Relaxed structures from a DFT study of atomic H adsorbed on Mo/Si-terminated tetragonal MoSi2(110)

They can include metastable forms and reference structures, such as a clean host or a free molecule. Learned potentials proposed many of the starting structures, and made any amorphous part.

A slab (HMo28Si56), relaxed in rev-vdW-DF2 with the first 42 atoms held:
85
Lattice="12.0174 0 0 -6.0044 10.4182 0 0 0 22.5" pbc="T T F"
Si 10.746 0.245 6
Mo 8.155 0.744 6
Si 5.564 1.243 6
Si 3.021 1.733 6
Mo 0.43 2.232 6
Si 9.857 2.732 6
Si 7.314 3.222 6
Mo 4.723 3.721 6
Si 2.132 4.22 6
Si -0.411 4.71 6
Mo -3.002 5.209 6
Si 6.424 5.708 6
Si 3.881 6.198 6
Mo 1.29 6.697 6
Si -1.301 7.197 6
Si -3.844 7.686 6
Mo 5.583 8.186 6
Si 2.992 8.685 6
Si 0.449 9.175 6
Mo -2.142 9.674 6
Si -4.733 10.173 6
Mo 0 0 8.274
Si 9.426 0.499 8.274
Si 6.884 0.989 8.274
Mo 4.293 1.488 8.274
Si 1.702 1.988 8.274
Si -0.841 2.477 8.274
Mo 8.585 2.977 8.274
Si 5.994 3.476 8.274
Si 3.451 3.966 8.274
Mo 0.86 4.465 8.274
Si -1.731 4.964 8.274
Si 7.744 5.454 8.274
Mo 5.153 5.953 8.274
Si 2.562 6.452 8.274
Si 0.019 6.942 8.274
Mo -2.572 7.441 8.274
Si 6.854 7.941 8.274
Si 4.312 8.431 8.274
Mo 1.721 8.93 8.274
Si -0.871 9.429 8.274
Si -3.413 9.919 8.274
Mo 8.155 0.744 10.516
Mo 0.431 2.232 10.517
Mo 4.724 3.727 10.528
Mo -2.997 5.207 10.515
Mo 1.285 6.699 10.515
Mo 5.582 8.178 10.528
Mo -2.142 9.674 10.517
Si 10.745 0.245 10.567
Si 5.565 1.243 10.567
Si 3.021 1.733 10.567
Si 9.857 2.732 10.57
Si 7.314 3.222 10.574
Si 2.131 4.219 10.573
Si -0.41 4.709 10.572
Si 6.438 5.705 10.567
Si 3.869 6.2 10.566
Si -1.301 7.197 10.571
Si -3.843 7.686 10.573
Si 2.992 8.684 10.573
Si 0.449 9.174 10.57
Si -4.732 10.172 10.566
Mo 0 -0.001 12.715
Mo 4.294 1.488 12.715
Mo 8.586 2.978 12.725
Mo 0.862 4.463 12.726
Mo -2.572 7.442 12.725
Mo 1.721 8.928 12.725
Si 9.404 0.496 12.822
Si 6.906 0.992 12.822
Si 1.683 1.99 12.821
Si -0.819 2.479 12.821
Si 5.961 3.474 12.844
Si 3.483 3.958 12.841
Si -1.761 4.97 12.832
Si 7.763 5.455 12.823
Mo 5.153 5.952 12.759
Si 2.543 6.452 12.823
Si 0.049 6.935 12.832
Si 6.823 7.948 12.842
Si 4.345 8.432 12.843
Si -0.892 9.427 12.821
Si -3.394 9.914 12.822
H 5.156 5.954 14.521

A slab (HMo28Si56), relaxed in rev-vdW-DF2 with the first 42 atoms held:
85
Lattice="12.0174 0 0 -6.0044 10.4182 0 0 0 22.5" pbc="T T F"
Si 10.746 0.245 6
Mo 8.155 0.744 6
Si 5.564 1.243 6
Si 3.021 1.733 6
Mo 0.43 2.232 6
Si 9.857 2.732 6
Si 7.314 3.222 6
Mo 4.723 3.721 6
Si 2.132 4.22 6
Si -0.411 4.71 6
Mo -3.002 5.209 6
Si 6.424 5.708 6
Si 3.881 6.198 6
Mo 1.29 6.697 6
Si -1.301 7.197 6
Si -3.844 7.686 6
Mo 5.583 8.186 6
Si 2.992 8.685 6
Si 0.449 9.175 6
Mo -2.142 9.674 6
Si -4.733 10.173 6
Mo 0 0 8.274
Si 9.426 0.499 8.274
Si 6.884 0.989 8.274
Mo 4.293 1.488 8.274
Si 1.702 1.988 8.274
Si -0.841 2.477 8.274
Mo 8.585 2.977 8.274
Si 5.994 3.476 8.274
Si 3.451 3.966 8.274
Mo 0.86 4.465 8.274
Si -1.731 4.964 8.274
Si 7.744 5.454 8.274
Mo 5.153 5.953 8.274
Si 2.562 6.452 8.274
Si 0.019 6.942 8.274
Mo -2.572 7.441 8.274
Si 6.854 7.941 8.274
Si 4.312 8.431 8.274
Mo 1.721 8.93 8.274
Si -0.871 9.429 8.274
Si -3.413 9.919 8.274
Mo 8.154 0.737 10.528
Mo 0.43 2.233 10.517
Mo 4.723 3.721 10.517
Mo -3.002 5.209 10.517
Mo 1.292 6.705 10.527
Mo 5.588 8.184 10.515
Mo -2.147 9.675 10.515
Si 10.747 0.245 10.573
Si 5.565 1.243 10.574
Si 3.021 1.733 10.571
Si 9.858 2.731 10.566
Si 7.313 3.222 10.566
Si 2.133 4.22 10.567
Si -0.412 4.71 10.567
Si 6.424 5.709 10.57
Si 3.881 6.199 10.573
Si -1.301 7.196 10.573
Si -3.842 7.686 10.572
Si 3.005 8.683 10.566
Si 0.436 9.177 10.566
Si -4.734 10.174 10.572
Mo -0.001 0.002 12.726
Mo 4.293 1.487 12.725
Mo 8.585 2.977 12.715
Mo 0.861 4.466 12.716
Mo 5.152 5.954 12.725
Mo -2.57 7.439 12.725
Si 9.396 0.507 12.842
Si 6.917 0.991 12.844
Si 1.68 1.985 12.821
Si -0.822 2.474 12.821
Si 5.972 3.473 12.823
Si 3.473 3.968 12.822
Si -1.749 4.968 12.821
Si 7.766 5.456 12.821
Si 2.529 6.451 12.843
Si 0.05 6.935 12.841
Si 6.824 7.948 12.832
Si 4.33 8.432 12.822
Mo 1.721 8.929 12.76
Si -0.889 9.428 12.823
Si -3.382 9.912 12.832
H 1.718 8.915 14.522
